Relaxed structures: P4/mmm Sr2Nb5O9(001) on Fm-3m SrO(100)

4 cells of Sr2Nb5O9(001) on 5 of SrO(100), with [010] along [01-3]; the film is strained by −1.7% and −1.7% in the plane and +1.1% along its normal. The learned potential PET-MAD placed the film on the substrate, for up to three pairs of terminations. DFT then relaxed up to 6 Å on each side of the interface, with the rest of the substrate held and the rest of the film rigid, and the same atoms of each slab alone.

The interface (20 Nb, 71 O and 43 Sr atoms), relaxed in r2SCAN+rVV10:
134
Lattice="3.6408 7.2816 0 -7.2816 3.6408 0 0 0 43.2" pbc="T T F"
Sr 0 0 7.592
Sr -3.641 3.641 7.592
Sr 0 3.641 7.592
Sr -3.641 7.282 7.592
Sr 0 7.282 7.592
O -1.821 1.816 7.662
O -5.462 5.457 7.662
O -1.822 5.457 7.662
O 1.819 5.457 7.662
O -1.822 9.098 7.662
O -0.001 0.001 10.143
Sr -1.82 1.822 10.142
O -3.642 3.642 10.143
O -0.001 3.642 10.143
Sr -5.461 5.463 10.142
Sr -1.82 5.463 10.142
Sr 1.821 5.463 10.142
O -3.642 7.283 10.143
O -0.001 7.283 10.143
Sr -1.82 9.104 10.142
Sr 0 0 12.723
O -1.82 1.82 12.723
Sr -3.641 3.641 12.723
Sr 0 3.641 12.723
O -5.461 5.461 12.723
O -1.82 5.461 12.723
O 1.82 5.461 12.723
Sr -3.641 7.282 12.723
Sr 0 7.282 12.723
O -1.82 9.102 12.723
O 0 0 15.298
Sr -1.82 1.82 15.298
O -3.641 3.641 15.298
O 0 3.641 15.298
Sr -5.461 5.461 15.298
Sr -1.82 5.461 15.298
Sr 1.82 5.461 15.298
O -3.641 7.282 15.298
O 0 7.282 15.298
Sr -1.82 9.102 15.298
Sr 0 0 17.872
O -1.82 1.82 17.872
Sr -3.641 3.641 17.872
Sr 0 3.641 17.872
O -5.461 5.461 17.872
O -1.82 5.461 17.872
O 1.82 5.461 17.872
Sr -3.641 7.282 17.872
Sr 0 7.282 17.872
O -1.82 9.102 17.872
Sr -1.82 1.82 20.338
O -7.212 3.641 20.432
O -3.709 3.639 20.433
O 0 3.711 20.433
O 0.004 7.21 20.433
O -3.639 7.281 20.423
Sr 1.897 5.449 20.474
Sr -5.448 5.536 20.475
Sr -1.894 5.471 20.476
Sr -1.831 9.025 20.476
O -1.817 1.819 22.683
Sr 0.093 0.238 22.936
Sr -3.731 3.401 22.938
Sr -0.234 3.726 22.938
Sr 0.242 7.191 22.938
O -2.139 5.198 23.169
O 2.148 5.719 23.173
O -5.712 5.78 23.16
O -1.561 8.777 23.16
Sr -3.636 7.279 23.531
O -0.026 0.766 25.401
Nb 1.031 2.49 25.449
O -3.605 2.864 25.402
O -0.767 3.603 25.401
Nb -2.489 4.661 25.445
Nb 2.499 6.251 25.445
O 0.777 7.309 25.401
Nb -1.021 8.423 25.449
O 1.831 4.371 25.475
O -4.372 5.458 25.476
O -1.82 6.541 25.475
O -2.9 9.094 25.477
Nb -0.005 0.887 27.496
O -1.815 1.815 27.542
Nb -3.625 2.743 27.496
Nb -0.883 3.622 27.494
Nb 1.818 4.533 27.547
Nb -4.537 5.45 27.548
Nb -1.807 6.38 27.547
Nb 0.893 7.29 27.495
Nb -2.734 9.102 27.549
O -5.456 3.635 27.575
O 0.005 5.456 27.571
O -3.635 7.276 27.607
Nb 0.914 2.718 29.55
Nb -2.72 4.543 29.552
Nb 2.73 6.366 29.552
Nb -0.904 8.191 29.55
O -0.002 0.903 29.679
O -3.628 2.725 29.68
O -0.904 3.629 29.678
O 1.818 4.545 29.712
O -4.546 5.449 29.713
O -1.809 6.364 29.712
O 0.915 7.282 29.679
O -2.724 9.104 29.714
Sr -1.812 1.82 31.449
Sr -5.452 3.641 31.449
Sr 0.009 5.461 31.449
Sr -3.632 7.281 31.449
O 0.911 2.718 31.663
O -2.73 4.538 31.663
O 2.731 6.358 31.663
O -0.909 8.179 31.663
O 0.002 0.905 33.636
O -3.638 2.725 33.636
Nb 0.914 2.729 33.628
O -0.905 3.641 33.636
Nb -2.727 4.55 33.628
O 1.823 4.545 33.636
O -4.546 5.462 33.636
O -1.818 6.366 33.636
Nb 2.734 6.37 33.628
O 0.916 7.282 33.636
Nb -0.907 8.191 33.628
O -2.725 9.103 33.636
Sr -1.813 1.834 35.316
Sr -5.454 3.654 35.316
Sr 0.007 5.474 35.316
Sr -3.634 7.295 35.316
O 0.909 2.701 35.604
O -2.732 4.521 35.604
O 2.729 6.342 35.604
O -0.912 8.162 35.604

The strained slab of P4/mmm Sr2Nb5O9(001) alone (20 Nb, 36 O and 8 Sr atoms), relaxed in r2SCAN+rVV10:
64
Lattice="3.6408 7.2816 0 -7.2816 3.6408 0 0 0 24" pbc="T T F"
O 0.008 0.904 6.923
O -3.633 2.725 6.923
O -0.901 3.635 6.923
O 1.829 4.545 6.923
O -4.542 5.455 6.923
O -1.812 6.365 6.923
O 0.92 7.276 6.923
O -2.721 9.096 6.923
Nb 0.92 2.724 7.003
Nb -2.721 4.544 7.002
Nb 2.74 6.365 7.002
Nb -0.901 8.185 7.003
Nb 0.009 0.904 8.988
Nb -3.631 2.726 8.988
Nb -0.903 3.635 8.988
Nb 1.831 4.546 8.988
Nb -4.542 5.455 8.988
Nb -1.811 6.365 8.988
Nb 0.919 7.275 8.988
Nb -2.724 9.097 8.988
O -1.811 1.814 9.082
O -5.452 3.634 9.082
O 0.009 5.455 9.082
O -3.632 7.275 9.082
Nb 0.919 2.723 11.053
Nb -2.722 4.544 11.053
Nb 2.739 6.364 11.053
Nb -0.901 8.184 11.053
O 0.009 0.903 11.172
O -3.632 2.723 11.172
O -0.901 3.635 11.172
O 1.829 4.544 11.172
O -4.542 5.455 11.172
O -1.812 6.364 11.172
O 0.92 7.276 11.172
O -2.721 9.096 11.172
Sr -1.808 1.82 12.934
Sr -5.449 3.64 12.934
Sr 0.012 5.46 12.934
Sr -3.628 7.281 12.934
O 0.915 2.717 13.148
O -2.726 4.537 13.148
O 2.735 6.358 13.148
O -0.906 8.178 13.148
O 0.006 0.904 15.121
O -3.635 2.724 15.121
Nb 0.917 2.729 15.112
O -0.901 3.641 15.12
Nb -2.723 4.549 15.112
O 1.827 4.545 15.121
O -4.542 5.461 15.12
O -1.814 6.365 15.121
Nb 2.738 6.37 15.112
O 0.919 7.281 15.12
Nb -0.903 8.19 15.112
O -2.722 9.102 15.12
Sr -1.809 1.833 16.8
Sr -5.45 3.653 16.8
Sr 0.011 5.474 16.8
Sr -3.63 7.294 16.8
O 0.912 2.7 17.089
O -2.729 4.521 17.089
O 2.733 6.341 17.089
O -0.908 8.161 17.089

The interface (20 Nb, 71 O and 43 Sr atoms), relaxed in r2SCAN+rVV10:
134
Lattice="3.6408 7.2816 0 -7.2816 3.6408 0 0 0 43.2" pbc="T T F"
Sr 0 0 7.539
Sr -3.641 3.641 7.539
Sr 0 3.641 7.539
Sr -3.641 7.282 7.539
Sr 0 7.282 7.539
O -1.821 1.816 7.61
O -5.462 5.457 7.61
O -1.822 5.457 7.61
O 1.819 5.457 7.61
O -1.822 9.098 7.61
O -0.001 0.001 10.09
Sr -1.82 1.822 10.089
O -3.642 3.642 10.09
O -0.001 3.642 10.09
Sr -5.461 5.463 10.089
Sr -1.82 5.463 10.089
Sr 1.821 5.463 10.089
O -3.642 7.283 10.09
O -0.001 7.283 10.09
Sr -1.82 9.104 10.089
Sr 0 0 12.671
O -1.82 1.82 12.671
Sr -3.641 3.641 12.671
Sr 0 3.641 12.671
O -5.461 5.461 12.671
O -1.82 5.461 12.671
O 1.82 5.461 12.671
Sr -3.641 7.282 12.671
Sr 0 7.282 12.671
O -1.82 9.102 12.671
O 0 0 15.245
Sr -1.82 1.82 15.245
O -3.641 3.641 15.245
O 0 3.641 15.245
Sr -5.461 5.461 15.245
Sr -1.82 5.461 15.245
Sr 1.82 5.461 15.245
O -3.641 7.282 15.245
O 0 7.282 15.245
Sr -1.82 9.102 15.245
Sr 0 0 17.819
O -1.82 1.82 17.819
Sr -3.641 3.641 17.819
Sr 0 3.641 17.819
O -5.461 5.461 17.819
O -1.82 5.461 17.819
O 1.82 5.461 17.819
Sr -3.641 7.282 17.819
Sr 0 7.282 17.819
O -1.82 9.102 17.819
Sr -1.816 1.873 20.348
O -3.709 3.645 20.402
O -7.26 3.675 20.442
O 0.024 3.695 20.423
Sr -1.852 5.424 20.394
Sr 1.894 5.449 20.387
Sr -5.474 5.492 20.404
O 0.012 7.241 20.38
O -3.619 7.264 20.382
Sr -1.839 9.087 20.414
O -1.936 1.875 22.745
Sr 0.13 7.194 22.75
Sr -0.085 0.252 23.007
Sr -3.807 3.541 22.956
Sr -0.001 3.765 23.01
O -1.885 5.317 22.991
O -5.553 5.566 23.018
O 2.036 5.554 22.964
Sr -3.562 7.198 22.997
O -1.662 8.828 23.022
O -0.915 1.053 25.493
O -4.789 3.464 25.475
O 0.391 4.723 25.463
O -3.385 6.967 25.473
Sr 2.762 5.732 25.601
Sr -0.927 8.138 25.595
Sr -2.261 4.406 25.738
Sr -5.848 5.837 25.715
O -3.226 2.163 27.278
O -1.353 6.145 27.314
O -2.475 8.857 27.343
Nb -1.378 1.362 27.377
O 1.427 6.765 27.408
Nb -5 3.29 27.476
O -0.677 3.258 27.484
Nb 0.357 5.039 27.455
Nb -3.246 6.941 27.507
O -3.965 5.051 27.57
O -5.138 7.668 27.556
O -6.701 4.306 27.672
O -1.442 1.348 29.373
O -4.862 3.118 29.404
O 0.345 5.063 29.402
O -3.109 6.96 29.422
Sr -4.107 9.644 29.549
Sr -2.273 4.091 29.614
Sr -5.956 5.973 29.573
Sr -0.417 7.783 29.594
O -3.179 2.309 31.363
O -0.449 3.218 31.364
O -6.819 4.129 31.363
O -4.089 5.039 31.364
O -1.358 5.95 31.363
O 1.372 6.859 31.364
O -4.999 7.77 31.363
O -2.269 8.68 31.364
Nb -1.357 1.398 31.498
Nb -4.998 3.219 31.498
Nb 0.463 5.039 31.498
Nb -3.177 6.859 31.498
O -2.268 4.127 33.412
O -5.909 5.947 33.412
O -0.448 7.768 33.412
O -4.088 9.588 33.412
Nb -3.174 2.306 33.558
Nb -0.45 3.216 33.559
Nb -6.815 4.126 33.558
Nb -4.09 5.036 33.559
Nb -1.354 5.947 33.558
Nb 1.371 6.856 33.559
Nb -4.995 7.767 33.558
Nb -2.27 8.677 33.559
Nb -1.356 1.404 35.519
Nb -4.997 3.224 35.519
Nb 0.465 5.045 35.519
Nb -3.176 6.865 35.519
O -3.177 2.312 35.635
O -0.448 3.22 35.636
O -6.818 4.132 35.635
O -4.088 5.041 35.636
O -1.356 5.953 35.635
O 1.373 6.861 35.636
O -4.997 7.773 35.635
O -2.268 8.681 35.636

The strained slab of P4/mmm Sr2Nb5O9(001) alone (20 Nb, 36 O and 8 Sr atoms), relaxed in r2SCAN+rVV10:
64
Lattice="3.6408 7.2816 0 -7.2816 3.6408 0 0 0 24" pbc="T T F"
O -1.614 1.543 6.948
O -4.724 3.1 6.948
O 0.735 4.918 6.948
O -3.436 7.001 6.948
Sr -2.324 4.013 7.173
Sr -5.836 6.092 7.174
Sr -0.374 7.914 7.174
Sr -4.145 9.473 7.173
O -6.806 4.151 8.675
O -1.345 5.971 8.675
Nb -1.341 1.406 8.879
Nb -4.999 3.235 8.879
O -0.45 3.236 8.876
O -4.07 5.046 8.877
Nb 0.462 5.056 8.879
Nb -3.162 6.867 8.879
O 1.391 6.867 8.874
O -2.27 8.697 8.873
O -3.176 2.309 9.086
O -4.996 7.771 9.085
O -1.247 1.36 10.844
O -5.092 3.281 10.844
O 0.37 5.103 10.844
O -3.067 6.823 10.844
Sr -2.26 4.137 11.058
Sr -5.899 5.962 11.059
Sr -0.437 7.783 11.06
Sr -4.08 9.598 11.059
O -3.169 2.32 12.809
O -0.439 3.23 12.809
O -6.81 4.141 12.809
O -4.08 5.05 12.809
O -1.349 5.961 12.809
O 1.381 6.87 12.809
O -4.99 7.781 12.809
O -2.26 8.691 12.809
Nb -1.348 1.409 12.944
Nb -4.989 3.23 12.944
Nb 0.473 5.05 12.944
Nb -3.168 6.871 12.944
O -2.259 4.138 14.858
O -5.9 5.959 14.858
O -0.438 7.779 14.858
O -4.079 9.6 14.858
Nb -3.165 2.317 15.004
Nb -0.44 3.227 15.005
Nb -6.806 4.138 15.004
Nb -4.081 5.047 15.005
Nb -1.345 5.958 15.004
Nb 1.38 6.868 15.005
Nb -4.986 7.778 15.004
Nb -2.261 8.688 15.005
Nb -1.347 1.415 16.964
Nb -4.987 3.236 16.964
Nb 0.474 5.056 16.964
Nb -3.167 6.876 16.964
O -3.168 2.323 17.081
O -0.438 3.232 17.081
O -6.808 4.144 17.081
O -4.079 5.052 17.081
O -1.347 5.964 17.081
O 1.382 6.872 17.081
O -4.988 7.785 17.081
O -2.259 8.693 17.081
